Relaxed crystal structures

TlMg7RhSn15O40 (P1), relaxed in HSE06:
{"group": "P1", "cell": {"a": 10.317, "b": 7.875, "c": 10.266, "alpha": 90, "beta": 90.24, "gamma": 90.02}, "sites": [["Rh", "1a", 0.1466, -0.0019, 0.5607], ["Tl", "1a", 0.69, 0.2442, 0.2514], ["Mg", "1a", 0.1884, -0.002, 0.2488], ["Mg", "1a", 0.8196, -0.0038, 0.7459], ["Mg", "1a", 0.1865, 0.5018, 0.2509], ["Mg", "1a", 0.8135, 0.5024, 0.7499], ["Mg", "1a", 0.3077, 0.2446, 0.7469], ["Mg", "1a", 0.6862, 0.752, 0.2519], ["Mg", "1a", 0.3118, 0.7554, 0.747], ["Sn", "1a", 0.8698, -0.0039, 0.0621], ["Sn", "1a", 0.1382, -0.0022, 0.9263], ["Sn", "1a", 0.8775, -0.0045, 0.4425], ["Sn", "1a", 0.134, 0.5018, 0.5669], ["Sn", "1a", 0.8668, 0.5026, 0.0627], ["Sn", "1a", 0.1364, 0.5015, 0.9315], ["Sn", "1a", 0.8654, 0.5031, 0.4374], ["Sn", "1a", 0.6333, 0.2485, 0.5722], ["Sn", "1a", 0.3568, 0.2496, 0.0634], ["Sn", "1a", 0.6327, 0.2491, 0.9269], ["Sn", "1a", 0.3543, 0.2499, 0.4389], ["Sn", "1a", 0.635, 0.7508, 0.5664], ["Sn", "1a", 0.3647, 0.7501, 0.0665], ["Sn", "1a", 0.6347, 0.7503, 0.9327], ["Sn", "1a", 0.3621, 0.7497, 0.4359], ["O", "1a", 0.7885, -0.0094, 0.2511], ["O", "1a", 0.2325, -0.0007, 0.7518], ["O", "1a", 0.0553, -0.0014, 0.1098], ["O", "1a", 0.9591, -0.0036, 0.618], ["O", "1a", 0.0603, -0.0026, 0.3871], ["O", "1a", 0.9496, -0.0031, 0.8837], ["O", "1a", 0.3073, -0.0005, 0.0604], ["O", "1a", 0.6974, 0.0009, 0.5681], ["O", "1a", 0.3113, -0.0006, 0.4452], ["O", "1a", 0.6941, 0.0012, 0.9367], ["O", "1a", 0.7805, 0.5074, 0.2494], ["O", "1a", 0.2229, 0.5001, 0.7505], ["O", "1a", 0.0522, 0.5009, 0.1126], ["O", "1a", 0.9473, 0.5028, 0.6158], ["O", "1a", 0.0491, 0.5012, 0.385], ["O", "1a", 0.9488, 0.5018, 0.8842], ["O", "1a", 0.3057, 0.5, 0.0658], ["O", "1a", 0.6928, 0.4981, 0.5606], ["O", "1a", 0.3053, 0.5001, 0.4308], ["O", "1a", 0.6934, 0.4981, 0.9384], ["O", "1a", 0.276, 0.2458, 0.2494], ["O", "1a", 0.7258, 0.2524, 0.7504], ["O", "1a", 0.5465, 0.2492, 0.1066], ["O", "1a", 0.4472, 0.2564, 0.6168], ["O", "1a", 0.5444, 0.2439, 0.3936], ["O", "1a", 0.4454, 0.2516, 0.8843], ["O", "1a", 0.8099, 0.2489, 0.0598], ["O", "1a", 0.1888, 0.254, 0.5615], ["O", "1a", 0.8094, 0.2482, 0.4407], ["O", "1a", 0.1912, 0.2511, 0.9366], ["O", "1a", 0.2777, 0.7534, 0.2492], ["O", "1a", 0.724, 0.7474, 0.7504], ["O", "1a", 0.5529, 0.752, 0.1141], ["O", "1a", 0.45, 0.7437, 0.6152], ["O", "1a", 0.5504, 0.754, 0.3863], ["O", "1a", 0.4482, 0.7474, 0.8861], ["O", "1a", 0.806, 0.7499, 0.0606], ["O", "1a", 0.1928, 0.7466, 0.5604], ["O", "1a", 0.8046, 0.7508, 0.4385], ["O", "1a", 0.1948, 0.7484, 0.9374]]}

TlMg7RhSn15O40 (Pm), relaxed in HSE06:
{"group": "Pm", "cell": {"a": 10.318, "b": 7.88, "c": 10.257, "beta": 90.23}, "sites": [["Tl", "1a", 0.191, 0, 0.249], ["Mg", "1a", 0.8165, 0, 0.7452], ["Rh", "1a", 0.1442, 0, 0.5638], ["Sn", "1a", 0.1333, 0, 0.9203], ["Sn", "1a", 0.8654, 0, 0.4407], ["Sn", "1a", 0.8587, 0, 0.0636], ["O", "1a", 0.2321, 0, 0.7497], ["O", "1a", 0.7802, 0, 0.2513], ["O", "1a", 0.9553, 0, 0.6157], ["O", "1a", 0.9448, 0, 0.8841], ["O", "1a", 0.6956, 0, 0.5673], ["O", "1a", 0.6917, 0, 0.9363], ["O", "1a", 0.3122, 0, 0.4485], ["O", "1a", 0.3113, 0, 0.0587], ["O", "1a", 0.0528, 0, 0.3942], ["O", "1a", 0.048, 0, 0.1028], ["Mg", "2c", 0.3106, 0.2469, 0.747], ["Mg", "2c", 0.6857, 0.2485, 0.2515], ["Sn", "2c", 0.6366, 0.2506, 0.5669], ["Sn", "2c", 0.6362, 0.251, 0.9314], ["Sn", "2c", 0.3641, 0.2535, 0.4408], ["Sn", "2c", 0.367, 0.2529, 0.0613], ["O", "2c", 0.7252, 0.251, 0.7499], ["O", "2c", 0.2834, 0.2569, 0.249], ["O", "2c", 0.4511, 0.257, 0.6178], ["O", "2c", 0.4493, 0.2531, 0.8829], ["O", "2c", 0.1915, 0.2537, 0.5609], ["O", "2c", 0.1933, 0.2489, 0.9376], ["O", "2c", 0.804, 0.2497, 0.436], ["O", "2c", 0.8056, 0.2502, 0.0627], ["O", "2c", 0.5497, 0.2465, 0.3874], ["O", "2c", 0.5527, 0.2504, 0.1123], ["Mg", "1b", 0.1866, 0.5, 0.2512], ["Mg", "1b", 0.8137, 0.5, 0.7499], ["Sn", "1b", 0.1319, 0.5, 0.5665], ["Sn", "1b", 0.135, 0.5, 0.9324], ["Sn", "1b", 0.8629, 0.5, 0.4328], ["Sn", "1b", 0.8644, 0.5, 0.0669], ["O", "1b", 0.2218, 0.5, 0.7511], ["O", "1b", 0.7749, 0.5, 0.2491], ["O", "1b", 0.9457, 0.5, 0.6132], ["O", "1b", 0.9479, 0.5, 0.8865], ["O", "1b", 0.6935, 0.5, 0.5622], ["O", "1b", 0.6946, 0.5, 0.9358], ["O", "1b", 0.3056, 0.5, 0.4336], ["O", "1b", 0.3059, 0.5, 0.0616], ["O", "1b", 0.049, 0.5, 0.3839], ["O", "1b", 0.0522, 0.5, 0.1138]]}
